Relaxed point defects in Mn2FeGe3 (Cmmm)

Each is one defect in a periodic cell, named by the atoms that it adds and removes. Nearby atoms may have rearranged, and its site needn't be the most stable one. Unless it was free, the lattice is the bulk crystal's, which may come from another functional.

One interstitial Ne atom (Fe12Ge36Mn24Ne, net moment 74.4 μB), relaxed in r2SCAN with the lattice free:
73
Lattice="-5.0724 -8.6357 0.0001 -5.0723 8.6356 0 0.0001 0.0001 -12.2711" pbc="T T T"
Fe -0.018 -0.01 -12.27
Ge -2.554 -0.01 -12.075
Ge -5.111 -7.237 -10.214
Ge -7.626 -2.908 -10.239
Ge -2.553 -2.882 -10.217
Ge -5.067 -1.418 -10.214
Ge -5.068 1.399 -10.214
Ge -7.626 2.888 -10.239
Ge -2.553 2.863 -10.217
Ge -5.111 7.218 -10.214
Mn -3.812 -6.48 -8.211
Ge -5.089 -4.327 -8.206
Fe -2.553 -4.332 -8.201
Mn -6.367 -2.174 -8.211
Mn -3.831 -2.173 -8.165
Fe -10.135 -0.009 -8.172
Ge -7.626 -0.009 -8.218
Fe -5.116 -0.009 -8.172
Mn -6.367 2.156 -8.211
Mn -3.831 2.154 -8.166
Mn -1.275 2.154 -8.166
Ge -5.089 4.308 -8.206
Fe -2.553 4.313 -8.201
Mn -6.347 6.462 -8.166
Mn -3.811 6.461 -8.211
Ge -2.553 -0.009 -7.573
Ge -5.024 -7.2 -6.154
Ge -2.553 -2.974 -6.153
Ge -7.626 -2.891 -6.15
Ge -5.156 -1.455 -6.155
Ge -5.156 1.436 -6.154
Ge -7.626 2.872 -6.15
Ge -2.553 2.955 -6.153
Ge -5.024 7.18 -6.154
Ge -2.554 -0.01 -4.929
Mn -3.811 -6.479 -4.089
Ge -5.09 -4.328 -4.09
Fe -2.554 -4.33 -4.095
Mn -6.369 -2.176 -4.088
Mn -3.833 -2.169 -4.141
Mn -1.274 -2.169 -4.14
Fe -10.126 -0.01 -4.141
Ge -7.626 -0.01 -4.083
Fe -5.126 -0.01 -4.142
Mn -3.833 2.149 -4.141
Mn -1.274 2.149 -4.14
Mn -6.369 2.157 -4.088
Ge -5.09 4.308 -4.09
Fe -2.554 4.311 -4.095
Mn -3.811 6.459 -4.089
Ne -2.556 -0.011 -2.262
Ge -5.089 -7.23 -2.069
Ge -2.554 -2.911 -2.065
Ge -5.088 -1.425 -2.069
Ge -5.089 1.405 -2.069
Ge -2.554 2.891 -2.065
Ge -5.089 7.21 -2.069
Ge -7.627 -2.901 -2.047
Ge -7.627 2.882 -2.048
Mn -3.825 -6.49 -0.001
Ge -5.09 -4.328 -0.01
Fe -2.554 -4.326 -0.004
Mn -6.354 -2.166 -0.002
Mn -3.823 -2.17 -0.004
Mn -1.285 -2.17 -0.004
Ge -7.626 -0.01 -0.008
Fe -5.089 -0.01 0.001
Mn -6.354 2.146 -0.002
Mn -3.823 2.15 -0.003
Mn -1.285 2.15 -0.003
Ge -5.09 4.308 -0.01
Fe -2.553 4.306 -0.004
Mn -3.825 6.47 -0.001
